Relaxed structures: Fm-3m Ir(111) on Pnnm InS(010)

6 cells of Ir(111) on 2 of InS(010), with [1-21] along [100]; the film is strained by −2.7% and −4.4% in the plane and +1.9% along its normal. The learned potential PET-MAD placed the film on the substrate, for up to three pairs of terminations. DFT then relaxed up to 6 Å on each side of the interface, with the rest of the substrate held and the rest of the film rigid, and the same atoms of each slab alone.

The interface (In20Ir36S20), relaxed in r2SCAN+rVV10:
76
Lattice="0 4.4877 0 -7.9088 0 0 0 0 51.84" pbc="T T F"
S -5.947 1.84 6.62
S -1.993 1.84 6.62
In -3.974 0.785 7.604
In -0.019 0.785 7.604
In -7.908 3.924 10.031
In -3.953 3.924 10.031
S -5.932 2.329 10.367
S -1.977 2.329 10.367
S -3.954 0.085 12.463
S 0 0.085 12.463
In -5.932 1.684 12.824
In -1.977 1.684 12.824
In -5.932 2.804 15.374
In -1.977 2.804 15.374
S -3.954 4.403 15.735
S 0 4.403 15.735
S -5.932 2.159 17.813
S -1.977 2.159 17.813
In -3.954 0.56 18.174
In 0 0.56 18.174
In -3.954 3.928 20.724
In 0 3.928 20.724
S -5.932 2.328 21.085
S -1.977 2.328 21.085
S -3.954 0.085 23.163
S 0 0.085 23.163
In -5.932 1.684 23.524
In -1.977 1.684 23.524
In -5.932 2.804 26.074
In -1.977 2.804 26.074
S -3.954 4.403 26.435
S 0 4.403 26.435
S -5.932 2.151 28.49
S -1.977 2.207 28.547
In -3.923 0.566 28.866
In -0.032 0.565 28.867
S -5.931 2.419 31.533
In -7.696 4.311 31.555
In -4.165 4.311 31.555
S -1.976 1.939 32.191
Ir -3.327 2.794 33.848
Ir -0.625 2.794 33.848
Ir -5.93 2.744 33.851
Ir -7.242 0.534 34.117
Ir -4.619 0.534 34.117
Ir -1.976 0.561 34.121
Ir -7.251 3.476 36.234
Ir -4.61 3.476 36.234
Ir -1.976 3.483 36.249
Ir -5.93 1.238 36.308
Ir -3.3 1.254 36.326
Ir -0.651 1.254 36.326
Ir -5.93 4.233 38.536
Ir -3.294 4.23 38.508
Ir -0.658 4.23 38.508
Ir -7.251 1.99 38.55
Ir -4.609 1.99 38.55
Ir -1.976 1.987 38.577
Ir -7.249 0.488 40.786
Ir -4.613 0.488 40.786
Ir -1.976 0.488 40.786
Ir -5.931 2.732 40.786
Ir -3.295 2.732 40.786
Ir -0.658 2.732 40.786
Ir -5.927 1.228 43.024
Ir -3.291 1.228 43.024
Ir -0.655 1.228 43.024
Ir -7.246 3.472 43.024
Ir -4.609 3.472 43.024
Ir -1.973 3.472 43.024
Ir -7.245 1.967 45.24
Ir -4.609 1.967 45.24
Ir -1.973 1.967 45.24
Ir -5.927 4.211 45.24
Ir -3.291 4.211 45.24
Ir -0.654 4.211 45.24

The strained slab of Fm-3m Ir(111) alone (Ir36), relaxed in r2SCAN+rVV10:
36
Lattice="0 4.4877 0 -7.9088 0 0 0 0 25.6" pbc="T T F"
Ir -7.25 0.535 7.218
Ir -4.614 0.535 7.218
Ir -1.977 0.535 7.218
Ir -5.932 2.779 7.218
Ir -3.295 2.779 7.218
Ir -0.659 2.779 7.218
Ir -5.932 1.287 9.434
Ir -3.296 1.287 9.434
Ir -0.66 1.287 9.434
Ir -7.25 3.531 9.434
Ir -4.614 3.531 9.434
Ir -1.978 3.531 9.434
Ir -7.25 2.027 11.684
Ir -4.614 2.027 11.684
Ir -1.978 2.027 11.684
Ir -5.932 4.271 11.684
Ir -3.296 4.271 11.684
Ir -0.66 4.271 11.684
Ir -7.252 0.517 13.931
Ir -4.616 0.517 13.931
Ir -1.979 0.517 13.931
Ir -5.934 2.76 13.931
Ir -3.298 2.76 13.931
Ir -0.661 2.76 13.931
Ir -5.93 1.257 16.169
Ir -3.294 1.257 16.169
Ir -0.658 1.257 16.169
Ir -7.249 3.501 16.169
Ir -4.612 3.501 16.169
Ir -1.976 3.501 16.169
Ir -7.248 1.996 18.385
Ir -4.612 1.996 18.385
Ir -1.976 1.996 18.385
Ir -5.93 4.24 18.385
Ir -3.294 4.24 18.385
Ir -0.657 4.24 18.385
